Relaxed structures: P42/mnm SnO2(100) on P-3m1 MgBr2(0001)

4 cells of SnO2(100) on 5 of MgBr2(0001), with [001] along [1-100]; the film is strained by +3.3% and +0.6% in the plane and −2.3% along its normal. The learned potential PET-MAD placed the film on the substrate, for up to three pairs of terminations. DFT then relaxed up to 6 Å on each side of the interface, with the rest of the substrate held and the rest of the film rigid, and the same atoms of each slab alone.

The interface (30 Br, 15 Mg, 64 O and 32 Sn atoms), relaxed in r2SCAN+rVV10:
141
Lattice="0 6.6227 0 -9.5591 -3.3114 0 0 0 50.4" pbc="T T F"
Br -7.645 -2.206 6.921
Br -9.557 1.105 6.921
Br -5.733 1.105 6.921
Br -1.91 1.105 6.921
Br -3.821 4.416 6.921
Mg -7.647 0.002 8.424
Mg -3.823 0.002 8.424
Mg 0 0.002 8.424
Mg -5.735 3.314 8.424
Mg -1.912 3.314 8.424
Br -9.557 -1.103 9.919
Br -5.733 -1.103 9.919
Br -7.645 2.209 9.919
Br -3.821 2.209 9.919
Br -1.909 5.52 9.919
Br -7.647 -2.208 13.179
Br -5.735 1.104 13.179
Br -1.912 1.104 13.179
Br -3.824 4.415 13.179
Br 0 4.415 13.179
Mg -7.647 0 14.676
Mg -3.824 0 14.676
Mg 0 0 14.676
Mg -5.735 3.311 14.676
Mg -1.912 3.311 14.676
Br -5.735 -1.104 16.173
Br -7.647 2.208 16.173
Br -3.824 2.208 16.173
Br 0 2.208 16.173
Br -1.912 5.519 16.173
Br -7.645 -2.225 19.466
Br -9.558 1.118 19.472
Br -5.73 1.126 19.478
Br -1.912 1.107 19.479
Br -3.821 4.406 19.472
Mg -7.642 0.005 20.945
Mg -3.818 -0.004 20.967
Mg -9.557 3.308 20.988
Mg -5.738 3.315 20.996
Mg -1.91 3.322 20.976
Br -9.534 -1.103 22.435
Br -5.745 -1.101 22.43
Br -7.654 2.199 22.52
Br -3.802 2.203 22.499
Br -1.93 5.516 22.486
O -5.388 0.542 25.139
O -0.608 0.537 25.136
O -5.391 3.852 25.14
O -0.609 3.857 25.137
Sn -4.787 -1.114 26.136
Sn -4.783 2.197 26.132
Sn -0.007 2.197 26.13
Sn -0.002 5.508 26.135
O -8.464 -2.768 26.995
O -8.464 0.54 26.995
O -3.684 0.541 26.994
O -3.683 3.854 26.993
O -6.158 -1.114 27.609
O -6.157 2.197 27.608
O -1.38 2.197 27.603
O -1.376 5.508 27.609
Sn -7.1 0.542 28.491
Sn -2.32 0.541 28.489
Sn -7.1 3.853 28.49
Sn -2.32 3.853 28.49
O -8.016 -1.114 29.394
O -3.237 -1.114 29.393
O -8.018 2.197 29.392
O -3.238 2.197 29.392
O -5.622 0.541 29.897
O -0.842 0.541 29.896
O -5.622 3.852 29.897
O -0.842 3.852 29.897
Sn -9.493 -1.116 30.801
Sn -4.713 -1.116 30.801
Sn -9.493 2.196 30.801
Sn -4.713 2.196 30.801
O -8.596 -2.766 31.724
O -8.596 0.546 31.724
O -3.817 0.546 31.724
O -3.817 3.857 31.724
O -6.206 -1.11 32.2
O -6.206 2.202 32.2
O -1.427 2.202 32.2
O -1.427 5.513 32.2
Sn -7.103 0.54 33.123
Sn -2.324 0.54 33.123
Sn -7.103 3.852 33.123
Sn -2.324 3.852 33.123
O -8.002 -1.12 34.045
O -8.002 2.191 34.045
O -3.223 2.191 34.045
O -3.223 5.503 34.045
O -5.611 0.535 34.524
O -0.832 0.535 34.524
O -5.611 3.846 34.524
O -0.832 3.846 34.524
Sn -9.493 -1.116 35.445
Sn -4.713 -1.116 35.445
Sn -9.493 2.196 35.445
Sn -4.713 2.196 35.445
O -8.596 -2.766 36.369
O -8.596 0.546 36.369
O -3.817 0.546 36.369
O -3.817 3.857 36.369
O -6.206 -1.11 36.845
O -6.206 2.202 36.845
O -1.427 2.202 36.845
O -1.427 5.513 36.845
Sn -7.103 0.54 37.767
Sn -2.324 0.54 37.767
Sn -7.103 3.852 37.767
Sn -2.324 3.852 37.767
O -8.008 -1.115 38.676
O -3.229 -1.115 38.676
O -8.008 2.196 38.676
O -3.229 2.196 38.676
O -5.624 0.542 39.179
O -0.845 0.542 39.179
O -5.624 3.854 39.179
O -0.845 3.854 39.179
Sn -9.489 -1.114 40.083
Sn -4.709 -1.114 40.083
Sn -9.489 2.197 40.083
Sn -4.709 2.197 40.083
O -8.554 -2.769 40.974
O -8.554 0.542 40.974
O -3.774 0.542 40.974
O -3.774 3.854 40.974
O -6.08 -1.113 41.574
O -6.08 2.199 41.574
O -1.301 2.199 41.574
O -1.301 5.51 41.574
Sn -7.169 0.542 42.445
Sn -2.389 0.542 42.445
Sn -7.169 3.854 42.445
Sn -2.389 3.854 42.445
O -7.747 -1.114 43.456
O -7.747 2.197 43.456
O -2.967 2.197 43.456
O -2.967 5.509 43.456

The strained slab of P42/mnm SnO2(100) alone (64 O and 32 Sn atoms), relaxed in r2SCAN+rVV10:
96
Lattice="0 6.6227 0 -9.5591 -3.3114 0 0 0 32" pbc="T T F"
O -5.379 0.541 6.839
O -0.599 0.54 6.839
O -5.379 3.852 6.839
O -0.599 3.852 6.839
Sn -4.791 -1.115 7.848
Sn -4.791 2.196 7.848
Sn -0.011 2.196 7.848
Sn -0.011 5.508 7.848
O -8.475 -2.771 8.714
O -8.475 0.541 8.714
O -3.696 0.541 8.714
O -3.696 3.852 8.714
O -6.17 -1.114 9.315
O -6.17 2.197 9.315
O -1.39 2.197 9.315
O -1.39 5.508 9.315
Sn -7.109 0.541 10.206
Sn -2.329 0.541 10.206
Sn -7.109 3.853 10.206
Sn -2.329 3.853 10.206
O -8.023 -1.114 11.108
O -3.243 -1.114 11.108
O -8.023 2.197 11.108
O -3.243 2.197 11.108
O -5.626 0.541 11.607
O -0.846 0.541 11.607
O -5.626 3.852 11.607
O -0.846 3.852 11.607
Sn -9.5 -1.116 12.517
Sn -4.721 -1.116 12.517
Sn -9.5 2.196 12.517
Sn -4.721 2.196 12.517
O -8.604 -2.766 13.44
O -8.604 0.546 13.44
O -3.824 0.546 13.44
O -3.824 3.857 13.44
O -6.214 -1.11 13.916
O -6.214 2.202 13.916
O -1.434 2.202 13.916
O -1.434 5.513 13.916
Sn -7.111 0.54 14.839
Sn -2.331 0.54 14.839
Sn -7.111 3.852 14.839
Sn -2.331 3.852 14.839
O -8.01 -1.12 15.761
O -8.01 2.191 15.761
O -3.23 2.191 15.761
O -3.23 5.503 15.761
O -5.619 0.535 16.24
O -0.839 0.535 16.24
O -5.619 3.847 16.24
O -0.839 3.847 16.24
Sn -9.5 -1.116 17.162
Sn -4.721 -1.116 17.162
Sn -9.5 2.196 17.162
Sn -4.721 2.196 17.162
O -8.604 -2.766 18.085
O -8.604 0.546 18.085
O -3.824 0.546 18.085
O -3.824 3.857 18.085
O -6.214 -1.11 18.561
O -6.214 2.202 18.561
O -1.434 2.202 18.561
O -1.434 5.513 18.561
Sn -7.111 0.54 19.484
Sn -2.331 0.54 19.484
Sn -7.111 3.852 19.484
Sn -2.331 3.852 19.484
O -8.016 -1.115 20.392
O -3.236 -1.115 20.392
O -8.016 2.196 20.392
O -3.236 2.196 20.392
O -5.632 0.542 20.895
O -0.852 0.542 20.895
O -5.632 3.854 20.895
O -0.852 3.854 20.895
Sn -9.496 -1.114 21.8
Sn -4.717 -1.114 21.8
Sn -9.496 2.197 21.8
Sn -4.717 2.197 21.8
O -8.561 -2.769 22.69
O -8.561 0.542 22.69
O -3.782 0.542 22.69
O -3.782 3.854 22.69
O -6.088 -1.113 23.29
O -6.088 2.199 23.29
O -1.308 2.199 23.29
O -1.308 5.51 23.29
Sn -7.177 0.542 24.161
Sn -2.397 0.542 24.161
Sn -7.177 3.854 24.161
Sn -2.397 3.854 24.161
O -7.755 -1.114 25.172
O -7.755 2.197 25.172
O -2.975 2.197 25.172
O -2.975 5.509 25.172
